Relaxed structures: Pnma PtSi(011) on R3m GeTe(11-20)

2 cells of PtSi(011) on 3 of GeTe(11-20), with [01-1] along [1-100]; the film is strained by +4.2% and −4.2% in the plane and +0.5% along its normal. The learned potential PET-MAD placed the film on the substrate, for up to three pairs of terminations. DFT then relaxed up to 6 Å on each side of the interface, with the rest of the substrate held and the rest of the film rigid, and the same atoms of each slab alone.

The interface (33 Ge, 32 Pt, 32 Si and 33 Te atoms), relaxed in r2SCAN+rVV10:
130
Lattice="-4.0385 6.0019 0 -8.92 -6.0019 0 0 0 48" pbc="T T F"
Te -9.135 -3.241 6.902
Te -8.854 2.761 6.902
Te -4.534 2.761 6.902
Ge -8.939 0.068 7.172
Ge -4.619 0.068 7.172
Ge -0.3 0.068 7.172
Ge -6.84 -3.065 8.783
Ge -6.559 2.937 8.783
Ge -2.24 2.937 8.783
Te -11.156 -0.219 8.976
Te -6.836 -0.219 8.976
Te -2.517 -0.219 8.976
Te -9.098 -3.207 11.169
Te -4.778 -3.207 11.169
Ge -8.726 0.078 11.248
Ge -4.406 0.078 11.248
Ge -0.087 0.078 11.248
Te -4.497 2.795 11.169
Ge -6.639 -3.014 13.233
Te -11.106 -0.207 13.233
Te -6.787 -0.207 13.233
Te -2.467 -0.207 13.233
Ge -6.358 2.988 13.233
Ge -2.038 2.988 13.233
Te -9.087 -3.208 15.321
Te -4.768 -3.208 15.321
Ge -8.658 -0.013 15.321
Ge -4.338 -0.013 15.321
Ge -0.019 -0.013 15.321
Te -4.487 2.794 15.321
Ge -6.639 -3.014 17.409
Te -11.106 -0.207 17.409
Te -6.787 -0.207 17.409
Te -2.467 -0.207 17.409
Ge -6.358 2.988 17.409
Ge -2.038 2.988 17.409
Te -9.087 -3.208 19.498
Te -4.768 -3.208 19.498
Ge -8.658 -0.013 19.498
Ge -4.338 -0.013 19.498
Ge -0.019 -0.013 19.498
Te -4.487 2.794 19.498
Ge -6.639 -3.014 21.586
Te -11.106 -0.207 21.586
Te -6.787 -0.207 21.586
Te -2.467 -0.207 21.586
Ge -6.358 2.988 21.586
Ge -2.038 2.988 21.586
Ge -8.694 -0.006 23.594
Te -8.758 2.792 23.586
Te -9.067 -3.216 23.728
Ge -4.472 -0.011 23.708
Te -4.504 2.793 23.689
Ge -4.038 5.957 23.747
Ge -6.752 -2.942 25.492
Te -6.835 -0.208 25.67
Te -2.574 -0.216 25.774
Te -11.086 -0.233 25.892
Ge -6.489 2.988 25.892
Ge -2.196 2.994 25.85
Te -8.951 -3.245 27.647
Ge -4.645 0.136 27.557
Ge -0.13 -0.057 27.792
Te -8.776 2.776 27.882
Te -4.512 2.844 27.896
Ge -8.409 0.06 28.642
Si -11.988 -0.183 30.01
Si -4.804 0.114 30.014
Si -9.396 -2.852 30.109
Si -7.553 2.806 30.103
Pt -9.752 -0.469 30.78
Pt -5.261 2.491 30.772
Pt -7.112 0.444 30.916
Pt -5.519 -2.006 30.982
Pt -1.071 1.011 31.029
Pt -2.932 -1.053 31.113
Pt -7.416 -4.031 31.191
Pt -2.677 3.512 31.169
Si -3.326 1.299 31.848
Si -9.149 1.682 31.839
Si -4.679 4.717 31.826
Si -7.781 -1.69 31.851
Si -10.392 -1.257 33.031
Si -5.92 1.768 32.98
Si -8.952 -4.657 33.118
Si -4.493 -1.63 33.071
Pt -6.502 -0.396 33.854
Pt -10.753 1.055 33.943
Pt -2.038 2.577 33.943
Pt -6.303 4.057 33.906
Pt -3.929 0.577 34.146
Pt -8.187 2.042 34.099
Pt -3.732 5.034 34.148
Pt -8.367 -2.426 34.157
Si -6.128 -2.704 34.989
Si -8.769 -0.126 34.998
Si -1.689 0.276 35
Si -4.337 2.867 34.995
Si -10.031 -3.086 36.11
Si -5.571 -0.085 36.11
Si -11.449 0.33 36.113
Si -6.989 3.331 36.113
Pt -7.766 -3.386 37.001
Pt -3.306 -0.385 37.001
Pt -7.553 1.111 37.002
Pt -3.093 4.112 37.002
Pt -5.23 -2.32 37.211
Pt -9.501 -0.831 37.203
Pt -0.77 0.681 37.211
Pt -5.041 2.17 37.203
Si -7.263 -1.172 38.112
Si -9.798 1.48 38.11
Si -2.803 1.829 38.112
Si -5.338 4.481 38.11
Si -8.454 -4.164 39.283
Si -11.035 -1.543 39.285
Si -3.994 -1.163 39.283
Si -6.575 1.458 39.285
Pt -8.756 -1.855 40.061
Pt -4.296 1.146 40.061
Pt -8.602 2.607 40.06
Pt -4.142 5.608 40.06
Pt -6.248 -0.823 40.237
Pt -10.508 0.68 40.235
Pt -1.788 2.178 40.237
Pt -6.048 3.681 40.235
Si -6.852 -3.049 41.083
Si -2.392 -0.048 41.083
Si -8.21 0.396 41.078
Si -3.75 3.396 41.078

The strained slab of Pnma PtSi(011) alone (32 Pt and 32 Si atoms), relaxed in r2SCAN+rVV10:
64
Lattice="-4.0385 6.0019 0 -8.92 -6.0019 0 0 0 25.6" pbc="T T F"
Si -9.415 -2.725 7.228
Si -12.061 -0.146 7.228
Si -4.956 0.276 7.228
Si -7.601 2.855 7.228
Pt -5.537 -1.921 8.2
Pt -9.807 -0.435 8.201
Pt -1.077 1.08 8.2
Pt -5.347 2.566 8.201
Pt -7.443 -3.971 8.359
Pt -2.983 -0.97 8.359
Pt -7.19 0.559 8.36
Pt -2.73 3.56 8.36
Si -7.815 -1.66 9.075
Si -3.355 1.341 9.075
Si -9.191 1.774 9.076
Si -4.731 4.775 9.076
Si -8.956 -4.643 10.283
Si -4.496 -1.642 10.283
Si -10.457 -1.293 10.285
Si -5.997 1.708 10.285
Pt -6.516 -0.462 11.163
Pt -10.79 1.023 11.164
Pt -2.055 2.539 11.163
Pt -6.33 4.024 11.164
Pt -8.397 -2.459 11.422
Pt -3.937 0.542 11.422
Pt -8.23 2.014 11.424
Pt -3.77 5.015 11.424
Si -6.161 -2.744 12.239
Si -8.809 -0.166 12.236
Si -1.701 0.257 12.239
Si -4.349 2.835 12.236
Si -10.038 -3.131 13.354
Si -5.578 -0.13 13.354
Si -11.457 0.285 13.357
Si -6.997 3.286 13.357
Pt -7.774 -3.432 14.245
Pt -3.314 -0.431 14.245
Pt -7.561 1.066 14.245
Pt -3.101 4.067 14.245
Pt -9.508 -0.876 14.447
Pt -5.048 2.125 14.447
Pt -5.237 -2.365 14.454
Pt -0.777 0.636 14.454
Si -7.271 -1.217 15.356
Si -9.806 1.434 15.354
Si -2.811 1.784 15.356
Si -5.346 4.435 15.354
Si -8.462 -4.209 16.527
Si -11.043 -1.589 16.529
Si -4.002 -1.208 16.527
Si -6.583 1.413 16.529
Pt -8.764 -1.9 17.305
Pt -4.303 1.101 17.305
Pt -8.609 2.562 17.304
Pt -4.149 5.563 17.304
Pt -6.255 -0.868 17.481
Pt -10.515 0.635 17.478
Pt -1.795 2.133 17.481
Pt -6.055 3.636 17.478
Si -6.859 -3.095 18.327
Si -2.399 -0.094 18.327
Si -8.218 0.35 18.322
Si -3.758 3.351 18.322
